Relaxed structures: Sn(100) on TiN(001) (rock salt structure)

The metal film is strained to fit the substrate, and the learned potential PET-MAD placed it. DFT then relaxed the substrate's upper half and the film's two nearest planes, with the rest of the film rigid.

The strained film alone (40 Sn atoms), relaxed in r2SCAN+rVV10:
40
Lattice="2.9876 5.9753 0 -11.9505 5.9753 0 0 0 29.3174" pbc="T T F"
Sn -4.677 4.894 14.683
Sn -10.548 7.75 14.674
Sn -2.904 2.495 14.792
Sn 1.894 6.084 14.845
Sn -6.439 7.296 14.771
Sn -8.25 9.667 14.833
Sn -0.37 4.132 14.854
Sn -8.769 5.39 14.872
Sn -2.186 6.53 14.988
Sn -3.967 8.963 15.013
Sn 0.595 2.882 17.587
Sn -5.068 5.411 17.589
Sn -9.588 6.47 17.581
Sn -3.276 3.035 17.692
Sn -1.191 5.26 17.668
Sn 1.508 6.637 17.719
Sn -6.859 7.815 17.675
Sn -8.648 10.224 17.712
Sn -7.802 4.079 17.755
Sn -3.011 7.642 17.796
Sn -2.867 2.533 20.695
Sn -0.028 3.728 20.695
Sn -8.394 4.923 20.695
Sn -4.659 4.923 20.695
Sn -1.821 6.118 20.695
Sn 1.914 6.118 20.695
Sn -10.186 7.313 20.695
Sn -6.452 7.313 20.695
Sn -3.614 8.508 20.695
Sn -8.244 9.703 20.695
Sn -3.315 3.13 23.628
Sn 0.42 3.13 23.628
Sn -7.946 4.325 23.628
Sn -5.107 5.52 23.628
Sn -1.373 5.52 23.628
Sn -9.738 6.715 23.628
Sn 1.465 6.715 23.628
Sn -6.9 7.91 23.628
Sn -3.165 7.91 23.628
Sn -8.692 10.3 23.628

The substrate's slab alone (40 N and 40 Ti atoms), relaxed in r2SCAN+rVV10:
80
Lattice="2.9876 5.9753 0 -11.9505 5.9753 0 0 0 29.3174" pbc="T T F"
N 0 0 5.5
N -5.976 2.987 5.5
N -2.988 2.987 5.5
N 0 2.987 5.5
N -8.963 5.975 5.5
N -5.976 5.975 5.5
N -2.988 5.975 5.5
N 0 5.975 5.5
N -8.963 8.963 5.5
N -5.976 8.963 5.5
Ti -1.494 1.493 5.66
Ti -7.469 4.481 5.66
Ti -4.482 4.481 5.66
Ti -1.494 4.481 5.66
Ti 1.494 4.481 5.66
Ti -10.457 7.469 5.66
Ti -7.469 7.469 5.66
Ti -4.482 7.469 5.66
Ti -1.494 7.469 5.66
Ti -7.469 10.456 5.66
Ti 0 0 7.657
N -1.494 1.494 7.657
Ti -5.975 2.988 7.657
Ti -2.988 2.988 7.657
Ti 0 2.988 7.657
N -7.469 4.481 7.657
N -4.481 4.481 7.657
N -1.494 4.481 7.657
N 1.494 4.481 7.657
Ti -8.963 5.975 7.657
Ti -5.975 5.975 7.657
Ti -2.988 5.975 7.657
Ti 0 5.975 7.657
N -10.457 7.469 7.657
N -7.469 7.469 7.657
N -4.481 7.469 7.657
N -1.494 7.469 7.657
Ti -8.963 8.963 7.657
Ti -5.975 8.963 7.657
N -7.469 10.457 7.657
N 0 0 9.787
Ti -1.493 1.494 9.751
N -5.975 2.988 9.787
N -2.987 2.988 9.787
N 0 2.988 9.787
Ti -7.469 4.481 9.751
Ti -4.481 4.481 9.751
Ti -1.493 4.481 9.751
Ti 1.494 4.481 9.751
N -8.963 5.975 9.787
N -5.975 5.975 9.787
N -2.987 5.975 9.787
N 0 5.975 9.787
Ti -10.456 7.469 9.751
Ti -7.469 7.469 9.751
Ti -4.481 7.469 9.751
Ti -1.493 7.469 9.751
N -8.963 8.963 9.787
N -5.975 8.963 9.787
Ti -7.469 10.457 9.751
Ti 0.001 0 11.773
Ti -5.975 2.988 11.773
Ti -2.987 2.988 11.773
Ti 0.001 2.988 11.773
Ti -8.962 5.975 11.773
Ti -5.975 5.975 11.773
Ti -2.987 5.975 11.773
Ti 0.001 5.975 11.773
Ti -8.962 8.963 11.773
Ti -5.975 8.963 11.773
N -1.493 1.494 11.93
N -7.469 4.481 11.93
N -4.481 4.481 11.93
N -1.493 4.481 11.93
N 1.494 4.481 11.93
N -10.456 7.469 11.93
N -7.469 7.469 11.93
N -4.481 7.469 11.93
N -1.493 7.469 11.93
N -7.469 10.457 11.93

The strained film alone (40 Sn atoms), relaxed in r2SCAN+rVV10:
40
Lattice="2.9876 5.9753 0 -11.9505 5.9753 0 0 0 29.3174" pbc="T T F"
Sn -2.669 2.318 14.239
Sn -0.258 4.084 14.235
Sn -4.462 4.709 14.239
Sn -8.623 5.279 14.235
Sn 2.111 5.904 14.239
Sn -2.05 6.474 14.235
Sn -6.254 7.099 14.239
Sn -10.416 7.669 14.235
Sn -3.843 8.864 14.235
Sn -8.047 9.489 14.239
Sn -1.627 0.942 17.046
Sn 0.513 3.066 17.042
Sn -3.419 3.332 17.046
Sn -7.852 4.261 17.042
Sn -1.279 5.456 17.042
Sn -5.212 5.723 17.045
Sn -9.645 6.651 17.042
Sn -3.072 7.846 17.042
Sn -7.004 8.113 17.046
Sn -8.797 10.503 17.045
Sn -2.872 2.606 20.077
Sn -0.034 3.801 20.077
Sn -8.399 4.996 20.077
Sn -4.665 4.996 20.077
Sn -1.826 6.191 20.077
Sn 1.908 6.191 20.077
Sn -10.192 7.386 20.077
Sn -6.457 7.386 20.077
Sn -3.619 8.581 20.077
Sn -8.25 9.776 20.077
Sn -1.528 0.813 23.011
Sn -3.32 3.204 23.011
Sn 0.414 3.204 23.011
Sn -7.951 4.399 23.011
Sn -5.113 5.594 23.011
Sn -1.378 5.594 23.011
Sn -9.744 6.789 23.011
Sn -6.905 7.984 23.011
Sn -3.171 7.984 23.011
Sn -8.698 10.374 23.011
